Relaxed structures from a DFT study of Ir on Mo's site in free-standing monolayer 2H-MoS2

They can include metastable forms and reference structures, such as a clean host or a free molecule. Learned potentials proposed many of the starting structures, and made any amorphous part.

A slab (IrMo35S72, charge +2, net moment 1 μB), relaxed in HSE06:
108
Lattice="18.902 0 0 -9.451 16.3696 0 0 0 19" pbc="T T F"
S 3.194 1.845 7.947
S 6.325 1.827 7.949
S 12.598 1.819 7.95
S 1.584 4.558 7.937
S 4.745 4.564 7.949
S 6.307 7.28 7.95
S 7.874 10.001 7.948
S -6.312 12.748 7.948
S 3.13 12.721 7.95
S 6.27 12.708 7.948
S 4.689 15.446 7.949
S 7.791 15.412 7.931
S -4.711 15.463 7.937
S 0.031 1.759 8.001
S 9.459 1.823 7.95
S 15.75 1.811 7.952
S -1.567 4.53 7.95
S 11.031 4.55 7.951
S 14.176 4.541 7.952
S 7.888 4.554 7.95
S -3.154 7.265 7.954
S -0.004 7.267 7.955
S 3.152 7.275 7.951
S 9.455 7.278 7.95
S 12.6 7.275 7.95
S -4.736 10.005 7.953
S -1.585 9.998 7.953
S 1.566 9.996 7.953
S 4.717 9.995 7.951
S 11.021 10.006 7.951
S -3.159 12.733 7.954
S -0.011 12.728 7.952
S 9.443 12.735 7.951
S -7.912 15.518 8
S -1.574 15.462 7.951
S 1.563 15.458 7.952
Mo 3.214 0.036 9.499
Mo 6.307 0.006 9.5
Mo 9.448 0.003 9.501
Mo 12.587 0.001 9.502
Mo -1.569 2.719 9.501
Mo 4.757 2.747 9.5
Mo 7.891 2.735 9.501
Mo 11.031 2.731 9.502
Mo 14.175 2.72 9.501
Mo 1.638 2.766 9.5
Mo 0.004 5.442 9.501
Mo 15.755 5.44 9.501
Mo 3.158 5.459 9.501
Mo 6.314 5.466 9.501
Mo 9.459 5.461 9.501
Mo 12.604 5.456 9.501
Mo -1.581 8.177 9.501
Mo 1.573 8.177 9.501
Mo 4.727 8.181 9.501
Mo 7.88 8.188 9.5
Mo 11.027 8.187 9.5
Mo 14.171 8.182 9.501
Mo -3.16 10.912 9.501
Mo -0.01 10.908 9.501
Mo 3.141 10.905 9.501
Mo 6.294 10.901 9.5
Mo 9.443 10.916 9.5
Mo 12.589 10.925 9.5
Mo -1.583 13.644 9.501
Mo 1.564 13.637 9.502
Mo 4.701 13.627 9.501
Mo 7.834 13.626 9.5
Mo -7.881 13.652 9.499
Mo -4.737 13.653 9.5
Mo 6.266 16.341 9.501
Ir 9.291 16.277 9.499
S 0.032 1.759 10.999
S 15.75 1.811 11.05
S -3.154 7.266 11.048
S -0.004 7.267 11.048
S -4.736 10.006 11.047
S -1.585 9.998 11.05
S 11.021 10.007 11.049
S -3.16 12.733 11.047
S 9.444 12.735 11.048
S -7.911 15.517 10.999
S 3.194 1.844 11.053
S 6.324 1.827 11.051
S 9.458 1.823 11.052
S 12.598 1.819 11.053
S -1.567 4.529 11.052
S 14.176 4.541 11.05
S 1.584 4.558 11.064
S 4.745 4.564 11.051
S 7.888 4.554 11.051
S 11.03 4.55 11.052
S 3.153 7.275 11.051
S 6.308 7.28 11.052
S 9.455 7.278 11.051
S 12.6 7.275 11.052
S 1.566 9.996 11.05
S 4.718 9.995 11.051
S 7.875 10.001 11.052
S -6.312 12.748 11.05
S -0.012 12.728 11.05
S 3.131 12.721 11.053
S 6.271 12.708 11.052
S 4.69 15.446 11.053
S 7.792 15.411 11.069
S -4.712 15.463 11.063
S -1.575 15.463 11.051
S 1.563 15.458 11.051

A slab (IrMo35S72, charge +1), relaxed in HSE06:
108
Lattice="18.902 0 0 -9.451 16.3696 0 0 0 19" pbc="T T F"
S 12.605 1.814 7.95
S 3.241 1.868 7.939
S 1.599 4.544 7.935
S 3.153 7.273 7.949
S 6.314 7.285 7.95
S 4.711 9.988 7.95
S 7.876 10.004 7.949
S 3.119 12.711 7.948
S 6.253 12.692 7.948
S 4.67 15.434 7.949
S 7.736 15.376 7.907
S -4.714 15.478 7.935
S -1.573 15.459 7.95
S 0.066 1.701 8.031
S 6.346 1.827 7.952
S 9.469 1.82 7.951
S 15.761 1.798 7.955
S -1.552 4.506 7.952
S 11.041 4.549 7.952
S 14.187 4.533 7.954
S 4.758 4.577 7.951
S 7.9 4.557 7.951
S -3.148 7.257 7.956
S 0 7.253 7.957
S 9.463 7.282 7.951
S 12.607 7.275 7.951
S -4.738 10.01 7.956
S -1.588 9.993 7.953
S 1.56 9.989 7.952
S 11.022 10.015 7.953
S -3.167 12.738 7.957
S -0.018 12.722 7.952
S 9.44 12.745 7.954
S -6.322 12.768 7.952
S 1.557 15.451 7.951
S -7.941 15.571 8.031
Mo 6.316 0.001 9.501
Mo 9.449 -0.001 9.501
Mo 3.236 0.094 9.501
Mo -1.55 2.696 9.5
Mo 7.908 2.738 9.501
Mo 11.041 2.728 9.501
Mo 14.183 2.711 9.501
Mo 1.702 2.751 9.5
Mo 4.786 2.761 9.501
Mo -3.134 5.428 9.501
Mo 0.015 5.425 9.5
Mo 3.162 5.465 9.5
Mo 6.328 5.474 9.5
Mo 9.47 5.464 9.5
Mo 12.614 5.455 9.501
Mo -1.578 8.171 9.501
Mo 1.574 8.171 9.5
Mo 4.726 8.18 9.5
Mo 7.886 8.193 9.5
Mo 11.034 8.192 9.5
Mo 14.176 8.181 9.501
Mo -6.315 10.937 9.5
Mo -3.161 10.913 9.501
Mo -0.014 10.902 9.501
Mo 3.133 10.898 9.5
Mo 6.286 10.892 9.5
Mo 9.442 10.923 9.5
Mo -1.584 13.643 9.501
Mo 1.556 13.63 9.501
Mo 4.685 13.615 9.5
Mo 7.811 13.616 9.5
Mo -7.888 13.674 9.5
Mo -4.743 13.665 9.501
Ir 9.192 16.217 9.5
Mo 6.248 16.321 9.5
Mo 3.127 16.363 9.501
S 0.067 1.701 10.969
S 6.346 1.827 11.05
S 15.761 1.798 11.046
S -1.552 4.506 11.049
S 11.041 4.55 11.049
S 14.187 4.533 11.047
S 4.758 4.578 11.049
S 7.9 4.558 11.05
S -3.148 7.257 11.045
S 0 7.253 11.044
S 6.314 7.286 11.05
S 9.463 7.282 11.049
S 12.607 7.276 11.05
S -4.738 10.01 11.045
S -1.588 9.993 11.048
S 1.56 9.988 11.049
S 11.022 10.015 11.047
S -3.167 12.738 11.044
S -0.018 12.722 11.049
S 9.44 12.745 11.046
S -6.322 12.768 11.049
S -7.942 15.572 10.969
S 9.469 1.82 11.051
S 12.605 1.813 11.052
S 3.241 1.869 11.062
S 1.599 4.544 11.066
S 3.153 7.273 11.051
S 4.711 9.988 11.05
S 7.876 10.004 11.051
S 3.119 12.71 11.053
S 6.253 12.692 11.052
S 4.67 15.434 11.052
S 7.736 15.376 11.093
S -4.714 15.478 11.066
S -1.573 15.459 11.052
S 1.557 15.45 11.051

A slab (IrMo35S72, charge +1), relaxed in HSE06:
108
Lattice="18.902 0 0 -9.451 16.3696 0 0 0 19" pbc="T T F"
S 12.604 1.816 7.949
S 3.241 1.871 7.939
S 1.598 4.546 7.934
S 3.152 7.276 7.949
S 4.71 9.991 7.95
S 7.875 10.007 7.949
S 3.118 12.713 7.947
S 6.253 12.695 7.948
S 4.67 15.437 7.948
S 7.737 15.379 7.908
S -4.715 15.481 7.934
S -1.573 15.461 7.949
S 1.557 15.453 7.95
S 0.066 1.705 8.03
S 6.346 1.83 7.951
S 9.469 1.823 7.95
S 15.76 1.801 7.954
S -1.552 4.509 7.952
S 14.186 4.536 7.953
S 4.758 4.58 7.951
S 7.899 4.56 7.951
S 11.04 4.552 7.951
S -3.149 7.259 7.955
S -0.001 7.256 7.957
S 6.313 7.288 7.95
S 9.462 7.285 7.952
S 12.606 7.278 7.951
S -4.739 10.013 7.955
S -1.589 9.996 7.953
S 1.559 9.991 7.951
S 11.021 10.018 7.953
S -3.168 12.74 7.957
S -0.019 12.724 7.951
S 9.44 12.748 7.954
S -6.323 12.771 7.952
S -7.941 15.574 8.03
Mo 6.316 0.004 9.5
Mo 9.449 0.001 9.5
Mo 3.236 0.097 9.5
Mo -1.55 2.698 9.5
Mo 7.907 2.74 9.5
Mo 11.041 2.731 9.5
Mo 14.183 2.713 9.5
Mo 1.702 2.754 9.5
Mo 4.786 2.763 9.5
Mo -3.135 5.43 9.5
Mo 0.014 5.427 9.5
Mo 3.161 5.467 9.5
Mo 6.327 5.477 9.5
Mo 9.469 5.467 9.5
Mo 12.613 5.457 9.5
Mo -1.579 8.173 9.5
Mo 1.573 8.174 9.5
Mo 4.725 8.182 9.5
Mo 7.885 8.196 9.5
Mo 11.033 8.195 9.5
Mo 14.175 8.184 9.5
Mo -6.316 10.939 9.5
Mo -3.162 10.916 9.5
Mo -0.015 10.904 9.5
Mo 3.133 10.901 9.5
Mo 6.285 10.894 9.5
Mo 9.441 10.926 9.5
Mo -1.585 13.645 9.5
Mo 1.556 13.632 9.5
Mo 4.684 13.617 9.5
Mo 7.81 13.619 9.5
Mo -7.889 13.678 9.5
Mo -4.744 13.668 9.5
Ir 9.193 16.22 9.5
Mo 6.248 16.324 9.5
Mo 3.127 16.365 9.5
S 0.066 1.705 10.97
S 6.346 1.83 11.049
S 15.76 1.801 11.046
S -1.552 4.509 11.048
S 14.186 4.535 11.047
S 4.758 4.58 11.049
S 7.899 4.56 11.049
S 11.04 4.552 11.049
S -3.149 7.259 11.045
S -0.001 7.256 11.044
S 9.462 7.285 11.049
S 12.606 7.278 11.049
S -4.739 10.013 11.045
S -1.589 9.996 11.048
S 1.559 9.991 11.049
S 11.021 10.018 11.047
S -3.168 12.74 11.044
S -0.019 12.724 11.049
S 9.44 12.748 11.046
S -6.323 12.771 11.049
S -7.941 15.574 10.97
S 9.469 1.822 11.05
S 12.604 1.816 11.051
S 3.241 1.871 11.062
S 1.598 4.546 11.066
S 3.152 7.276 11.051
S 6.313 7.288 11.05
S 4.71 9.991 11.05
S 7.875 10.007 11.051
S 3.118 12.713 11.053
S 6.253 12.695 11.052
S 4.67 15.437 11.052
S 7.737 15.38 11.092
S -4.714 15.481 11.066
S -1.573 15.461 11.051
S 1.557 15.453 11.05

A slab (IrMo35S72, net moment 1 μB), relaxed in HSE06:
108
Lattice="18.902 0 0 -9.451 16.3696 0 0 0 19" pbc="T T F"
S -7.664 15.344 7.713
S 3.186 1.834 7.833
S -0.031 1.881 7.822
S -4.613 15.424 7.832
S 6.337 1.828 7.871
S 9.47 1.826 7.911
S 12.598 1.82 7.945
S 14.164 4.541 7.941
S -1.599 4.562 7.899
S 1.577 4.566 7.87
S 4.742 4.568 7.881
S 7.891 4.566 7.906
S 11.029 4.558 7.929
S -3.157 7.272 7.921
S 0 7.273 7.905
S 3.159 7.282 7.904
S 6.314 7.298 7.916
S 9.454 7.296 7.928
S 12.595 7.283 7.931
S -4.719 9.989 7.915
S -1.564 9.988 7.909
S 1.585 9.999 7.914
S 4.734 10.017 7.929
S 7.884 10.035 7.943
S 11.012 10.023 7.931
S -6.267 12.691 7.89
S -3.112 12.702 7.885
S 0.021 12.717 7.908
S 3.159 12.731 7.939
S -1.529 15.449 7.887
S 1.586 15.453 7.923
S 15.715 1.773 7.983
S 6.31 12.773 7.997
S 9.394 12.788 7.965
S 4.728 15.458 7.992
S 7.923 15.541 8.139
Ir 0.417 0.056 9.176
Mo -6.202 16.329 9.342
Mo 1.569 2.728 9.378
Mo 4.744 2.73 9.403
Mo 7.884 2.736 9.443
Mo 0.003 5.446 9.442
Mo 3.153 5.448 9.434
Mo 6.306 5.466 9.448
Mo -4.679 13.63 9.418
Mo -1.558 13.63 9.443
Mo -7.822 13.663 9.417
Mo -3.11 16.367 9.416
Mo 9.457 -0.001 9.456
Mo 12.569 -0.001 9.497
Mo 11.02 2.738 9.478
Mo 14.156 2.734 9.506
Mo 17.28 2.761 9.455
Mo -3.154 5.461 9.472
Mo 9.452 5.471 9.47
Mo 12.596 5.468 9.482
Mo -4.723 8.185 9.473
Mo -1.572 8.176 9.461
Mo 1.578 8.175 9.455
Mo 4.728 8.184 9.463
Mo 7.881 8.202 9.477
Mo 11.025 8.203 9.479
Mo -6.289 10.908 9.461
Mo -3.137 10.902 9.454
Mo 0.005 10.9 9.46
Mo 3.146 10.904 9.477
Mo 6.297 10.916 9.494
Mo 9.457 10.948 9.493
Mo 1.571 13.632 9.474
Mo 4.696 13.633 9.527
Mo 7.838 13.684 9.599
Mo 6.225 16.361 9.62
S -0.039 1.702 10.86
S 3.158 1.792 10.911
S -7.803 15.48 10.88
S 6.299 1.818 10.968
S 9.437 1.822 11.007
S 12.573 1.827 11.044
S 1.577 4.5 10.968
S 4.726 4.529 10.975
S 7.87 4.549 11.001
S -1.563 4.556 11.012
S 11.016 4.559 11.025
S 14.17 4.568 11.035
S -3.145 7.278 11.019
S 0.008 7.256 10.999
S 3.15 7.253 10.997
S 6.301 7.273 11.01
S 9.45 7.286 11.024
S 12.6 7.29 11.027
S -4.713 10.008 11.013
S -1.569 9.993 11.008
S 1.57 9.984 11.013
S 4.717 9.988 11.026
S 7.887 10.018 11.035
S 11.037 10.026 11.027
S -6.264 12.747 10.975
S -3.133 12.728 10.99
S -0.007 12.719 11.009
S 3.115 12.706 11.044
S 9.491 12.789 11.043
S -4.682 15.457 10.951
S -1.57 15.456 10.989
S 1.543 15.452 11.027
S 15.742 1.857 11.073
S 6.259 12.699 11.075
S 4.62 15.439 11.094
S 7.601 15.353 11.287

A slab (IrMo35S72, net moment 1 μB), relaxed in HSE06:
108
Lattice="18.902 0 0 -9.451 16.3696 0 0 0 19" pbc="T T F"
S 6.333 1.827 7.948
S 9.462 1.823 7.946
S 12.601 1.819 7.948
S 3.217 1.859 7.941
S -1.562 4.545 7.933
S 1.583 4.54 7.936
S 4.743 4.575 7.949
S 7.889 4.559 7.947
S 11.034 4.553 7.948
S -3.15 7.275 7.949
S 3.147 7.275 7.947
S 6.306 7.286 7.948
S 9.456 7.285 7.948
S 12.603 7.282 7.947
S -4.732 10.013 7.948
S -1.583 10.002 7.946
S 1.563 9.996 7.948
S 4.71 9.993 7.949
S 7.872 10.008 7.949
S -0.012 12.727 7.946
S 3.123 12.716 7.947
S -6.306 12.755 7.944
S 4.673 15.439 7.948
S 7.74 15.387 7.908
S -4.702 15.471 7.927
S -1.569 15.461 7.943
S 1.56 15.455 7.946
S 15.747 1.803 7.959
S 14.183 4.548 7.951
S -0.001 7.267 7.953
S 11.023 10.016 7.951
S -3.158 12.738 7.95
S 6.26 12.701 7.95
S 9.447 12.743 7.956
S -7.902 15.539 8.017
S 0.027 1.668 8.056
Mo 9.45 0.001 9.495
Mo 3.254 0.078 9.497
Mo 1.676 2.747 9.498
Mo 7.898 2.738 9.494
Mo 11.033 2.733 9.495
Mo 14.174 2.727 9.498
Mo -1.59 2.762 9.499
Mo 4.77 2.757 9.496
Mo 0.006 5.441 9.497
Mo -3.139 5.455 9.496
Mo 3.149 5.465 9.497
Mo 6.317 5.474 9.496
Mo 9.461 5.466 9.495
Mo 12.607 5.463 9.495
Mo -4.727 8.191 9.494
Mo -1.579 8.184 9.495
Mo 1.573 8.182 9.497
Mo 4.721 8.182 9.498
Mo 7.88 8.194 9.497
Mo 11.03 8.194 9.495
Mo -6.304 10.932 9.495
Mo -3.156 10.916 9.494
Mo -0.01 10.909 9.496
Mo 3.134 10.903 9.498
Mo 6.284 10.896 9.499
Mo 9.444 10.922 9.498
Mo -1.578 13.645 9.494
Mo 1.558 13.635 9.497
Mo 4.687 13.621 9.5
Mo 7.821 13.612 9.5
Mo -7.865 13.652 9.498
Mo -4.732 13.659 9.495
Ir 9.261 16.143 9.5
Mo 6.231 16.341 9.5
Mo -3.132 16.367 9.494
Mo 3.126 16.365 9.498
S 0.028 1.668 10.942
S 6.334 1.826 11.042
S 9.462 1.823 11.044
S 12.599 1.821 11.046
S 15.746 1.805 11.039
S 4.744 4.575 11.043
S 7.89 4.558 11.043
S 11.034 4.554 11.042
S 14.182 4.55 11.041
S -3.151 7.276 11.042
S -0.002 7.268 11.039
S 3.146 7.275 11.047
S 6.307 7.285 11.045
S 9.458 7.284 11.043
S 12.604 7.282 11.043
S -4.731 10.013 11.041
S -1.584 10.002 11.043
S 1.561 9.996 11.046
S 4.709 9.992 11.048
S 7.874 10.006 11.047
S 11.025 10.015 11.041
S -3.157 12.738 11.039
S -0.014 12.727 11.045
S 6.259 12.7 11.05
S 9.448 12.742 11.042
S -6.303 12.754 11.048
S -7.9 15.539 10.979
S -1.569 15.46 11.046
S 1.557 15.455 11.047
S 3.219 1.859 11.053
S -1.563 4.547 11.062
S 1.583 4.541 11.059
S 3.121 12.716 11.05
S 4.672 15.44 11.051
S 7.74 15.388 11.092
S -4.7 15.47 11.063

A slab (IrMo35S72, charge -1), relaxed in HSE06:
108
Lattice="18.902 0 0 -9.451 16.3696 0 0 0 19" pbc="T T F"
S -7.622 15.401 7.705
S 6.35 1.834 7.929
S 3.208 1.887 7.898
S 4.746 4.587 7.941
S 7.897 4.57 7.949
S 6.309 7.303 7.948
S -4.719 9.996 7.947
S 7.868 10.04 7.949
S 11.015 10.035 7.941
S -6.262 12.719 7.895
S -3.121 12.714 7.927
S 9.403 12.816 7.938
S -4.626 15.461 7.874
S -1.542 15.452 7.941
S 9.475 1.825 7.966
S 12.608 1.816 8.008
S -1.562 4.48 8.003
S 1.578 4.542 7.957
S 14.185 4.525 8
S 11.041 4.554 7.973
S -3.145 7.248 7.975
S -0.004 7.244 7.975
S 3.146 7.279 7.953
S 9.458 7.298 7.951
S 12.606 7.28 7.963
S -1.573 9.981 7.958
S 1.563 9.988 7.964
S 4.706 10.007 7.961
S 0.001 12.715 7.961
S 3.119 12.721 7.983
S 6.247 12.742 8.004
S 4.655 15.446 8.025
S 1.561 15.452 7.983
S 15.751 1.778 8.07
S 7.741 15.46 8.083
S 0.082 1.625 8.153
Mo 3.253 0.054 9.367
Mo -4.699 13.649 9.442
Mo -7.834 13.721 9.363
Mo 6.341 -0.002 9.472
Mo 9.443 -0.001 9.515
Mo 7.898 2.746 9.494
Mo 11.027 2.739 9.53
Mo 1.691 2.751 9.519
Mo 4.777 2.752 9.47
Mo -3.141 5.439 9.537
Mo 0.007 5.43 9.53
Mo 3.156 5.469 9.501
Mo 6.32 5.483 9.492
Mo 9.46 5.481 9.504
Mo 12.605 5.47 9.524
Mo -4.724 8.187 9.508
Mo -1.576 8.171 9.515
Mo 1.572 8.173 9.511
Mo 4.722 8.188 9.501
Mo 7.883 8.216 9.495
Mo 11.027 8.214 9.496
Mo -6.297 10.931 9.478
Mo -3.147 10.908 9.493
Mo -0.011 10.897 9.511
Mo 3.127 10.898 9.52
Mo 6.28 10.906 9.514
Mo 9.445 10.967 9.483
Mo -1.573 13.634 9.495
Mo 1.547 13.626 9.529
Mo -1.545 2.712 9.592
Mo 14.164 2.726 9.572
Mo 4.656 13.62 9.56
Mo 7.793 13.665 9.568
Mo 6.166 16.306 9.641
Mo 3.094 16.363 9.56
Ir 18.38 0.031 9.794
S -7.956 15.608 10.787
S 3.24 1.801 11.006
S 6.328 1.823 11.026
S 4.752 4.561 11.032
S 7.884 4.568 11.043
S 6.313 7.295 11.042
S 9.455 7.307 11.045
S -4.734 10.024 11.04
S 7.893 10.036 11.043
S 11.021 10.052 11.029
S -3.165 12.738 11.028
S -6.317 12.799 10.971
S 9.51 12.818 11.003
S -4.721 15.474 10.983
S -1.587 15.453 11.049
S 0.06 1.838 11.131
S 9.441 1.828 11.061
S 12.569 1.828 11.102
S 15.724 1.828 11.139
S -1.563 4.547 11.1
S 1.613 4.549 11.079
S 11.02 4.572 11.065
S 14.17 4.566 11.089
S -3.153 7.277 11.065
S 0.002 7.261 11.063
S 3.157 7.274 11.053
S 12.595 7.304 11.055
S -1.588 9.996 11.055
S 1.556 9.983 11.063
S 4.711 9.987 11.06
S -0.031 12.713 11.063
S 3.093 12.693 11.091
S 6.244 12.68 11.087
S 1.516 15.444 11.087
S 4.579 15.412 11.149
S 7.601 15.313 11.295

A slab (IrMo35S72, charge -1), relaxed in HSE06:
108
Lattice="18.902 0 0 -9.451 16.3696 0 0 0 19" pbc="T T F"
S -1.576 4.523 7.942
S 1.571 4.523 7.942
S -6.276 12.73 7.948
S -0.002 12.718 7.95
S 6.272 12.73 7.948
S -4.662 15.447 7.929
S 4.658 15.447 7.929
S -1.558 15.45 7.948
S 1.553 15.45 7.948
S 3.205 1.838 7.952
S 6.324 1.822 7.955
S 9.449 1.823 7.952
S 12.573 1.822 7.955
S 15.692 1.838 7.952
S 4.733 4.57 7.954
S 7.878 4.56 7.954
S 11.02 4.56 7.954
S 14.165 4.57 7.954
S -3.149 7.271 7.952
S -0.002 7.252 7.96
S 3.144 7.271 7.952
S 6.301 7.29 7.953
S 9.449 7.293 7.954
S 12.597 7.291 7.953
S -4.719 10.002 7.952
S -1.573 9.991 7.951
S 1.568 9.991 7.951
S 4.715 10.002 7.952
S 7.873 10.023 7.955
S 11.025 10.023 7.955
S -3.136 12.721 7.953
S 3.131 12.721 7.953
S 9.449 12.761 7.963
S -7.779 15.475 7.965
S 7.774 15.475 7.965
S -0.003 1.603 8.092
Mo 3.304 0.045 9.5
Mo 15.594 0.045 9.5
Mo 1.652 2.73 9.5
Mo 7.886 2.738 9.5
Mo 11.012 2.738 9.5
Mo 17.245 2.731 9.5
Mo 4.757 2.752 9.5
Mo 14.141 2.752 9.5
Mo -0.002 5.423 9.5
Mo -3.144 5.458 9.5
Mo 3.139 5.458 9.5
Mo 6.306 5.475 9.5
Mo 9.449 5.473 9.5
Mo 12.592 5.475 9.5
Mo -4.723 8.187 9.5
Mo -1.577 8.175 9.5
Mo 1.572 8.175 9.5
Mo 4.719 8.186 9.5
Mo 7.874 8.203 9.5
Mo 11.024 8.203 9.5
Mo -6.289 10.917 9.5
Mo -3.142 10.904 9.5
Mo -0.002 10.901 9.5
Mo 3.138 10.903 9.5
Mo 6.285 10.917 9.5
Mo 9.449 10.935 9.5
Mo -7.824 13.642 9.5
Mo -4.701 13.639 9.5
Mo -1.564 13.633 9.5
Mo 1.56 13.633 9.5
Mo 4.697 13.639 9.5
Mo 7.819 13.642 9.5
Ir 9.449 16.031 9.5
Mo -3.117 16.355 9.5
Mo -0.002 16.366 9.5
Mo 3.113 16.355 9.5
S -0.003 1.603 10.908
S 3.205 1.838 11.049
S 6.324 1.822 11.045
S 9.449 1.823 11.048
S 12.573 1.822 11.045
S 15.692 1.838 11.049
S 4.733 4.57 11.046
S 7.878 4.56 11.046
S 11.02 4.56 11.046
S 14.164 4.57 11.046
S -3.149 7.271 11.048
S -0.002 7.253 11.041
S 3.144 7.271 11.048
S 6.301 7.291 11.047
S 9.449 7.293 11.046
S 12.596 7.291 11.047
S -4.719 10.002 11.048
S -1.573 9.991 11.049
S 1.568 9.991 11.049
S 4.715 10.002 11.048
S 7.873 10.023 11.045
S 11.025 10.023 11.045
S -3.136 12.721 11.047
S 3.131 12.721 11.047
S 9.449 12.761 11.037
S -7.779 15.475 11.035
S 7.774 15.475 11.035
S -1.576 4.523 11.059
S 1.571 4.523 11.058
S -6.276 12.73 11.052
S -0.002 12.718 11.05
S 6.272 12.73 11.052
S -4.662 15.447 11.071
S 4.658 15.447 11.071
S -1.558 15.45 11.052
S 1.553 15.45 11.052

A slab (IrMo35S72, charge -2, net moment 1 μB), relaxed in HSE06:
108
Lattice="18.902 0 0 -9.451 16.3696 0 0 0 19" pbc="T T F"
S -7.644 15.306 7.72
S -0.062 1.937 7.815
S -4.597 15.408 7.847
S 3.174 1.828 7.855
S 6.329 1.818 7.896
S 9.464 1.817 7.938
S -1.613 4.596 7.895
S 1.572 4.598 7.874
S 4.731 4.565 7.905
S 7.883 4.558 7.932
S -3.159 7.287 7.937
S -0.003 7.291 7.924
S 3.154 7.293 7.926
S 6.305 7.293 7.943
S -4.712 9.985 7.934
S -1.56 9.994 7.931
S 1.584 10.007 7.94
S -6.245 12.67 7.899
S -3.1 12.695 7.908
S 0.027 12.717 7.936
S -1.522 15.441 7.913
S 12.587 1.807 7.97
S 15.689 1.775 7.99
S 14.161 4.548 7.961
S 11.024 4.552 7.954
S 9.448 7.29 7.953
S 12.593 7.281 7.952
S 4.727 10.018 7.958
S 7.867 10.026 7.971
S 11.01 10.015 7.955
S 3.162 12.733 7.973
S 6.305 12.769 8.022
S 9.398 12.772 7.992
S 1.591 15.446 7.952
S 4.74 15.456 8.019
S 8.025 15.586 8.25
Ir 0.553 0.184 9.177
Mo 4.732 2.724 9.42
Mo 1.546 2.774 9.379
Mo -7.803 13.594 9.431
Mo -4.669 13.616 9.437
Mo -6.185 16.297 9.352
Mo -3.105 16.354 9.438
Mo 7.876 2.728 9.467
Mo 11.013 2.732 9.501
Mo 14.143 2.735 9.52
Mo 17.224 2.809 9.453
Mo -3.152 5.483 9.488
Mo -0.005 5.464 9.453
Mo 3.143 5.461 9.452
Mo 6.296 5.46 9.471
Mo 9.446 5.464 9.492
Mo 12.591 5.469 9.501
Mo -4.723 8.188 9.493
Mo -1.575 8.187 9.481
Mo 1.574 8.184 9.478
Mo 4.72 8.185 9.49
Mo 7.873 8.194 9.502
Mo 11.023 8.195 9.5
Mo -6.277 10.899 9.481
Mo -3.131 10.899 9.477
Mo 0.006 10.903 9.487
Mo 3.142 10.905 9.507
Mo 6.284 10.91 9.525
Mo 9.447 10.928 9.515
Mo -1.552 13.625 9.47
Mo 1.57 13.63 9.505
Mo 0.009 16.361 9.484
Mo 3.122 16.355 9.525
Mo 15.679 0.018 9.631
Mo 4.7 13.632 9.56
Mo 7.83 13.643 9.635
S -0.067 1.71 10.825
S 3.132 1.785 10.91
S -7.802 15.438 10.883
S 6.285 1.81 10.986
S 9.431 1.816 11.031
S 1.564 4.516 10.985
S 4.71 4.523 10.991
S 7.861 4.542 11.022
S -1.572 4.574 11.032
S 11.014 4.555 11.044
S 14.17 4.573 11.046
S -3.146 7.287 11.04
S 0.002 7.263 11.017
S 3.141 7.257 11.021
S 6.292 7.266 11.034
S 9.447 7.28 11.044
S 12.599 7.287 11.045
S -4.708 10.004 11.035
S -1.568 9.995 11.033
S 1.566 9.986 11.041
S 11.037 10.016 11.044
S -6.248 12.729 11.001
S -3.128 12.722 11.013
S -0.006 12.717 11.039
S -4.681 15.445 10.971
S -1.568 15.45 11.015
S 12.57 1.822 11.063
S 15.732 1.875 11.078
S 4.709 9.985 11.056
S 7.877 10.008 11.06
S 3.116 12.709 11.074
S 6.251 12.694 11.119
S 9.514 12.769 11.056
S 1.548 15.448 11.057
S 4.647 15.447 11.123
S 7.673 15.379 11.28
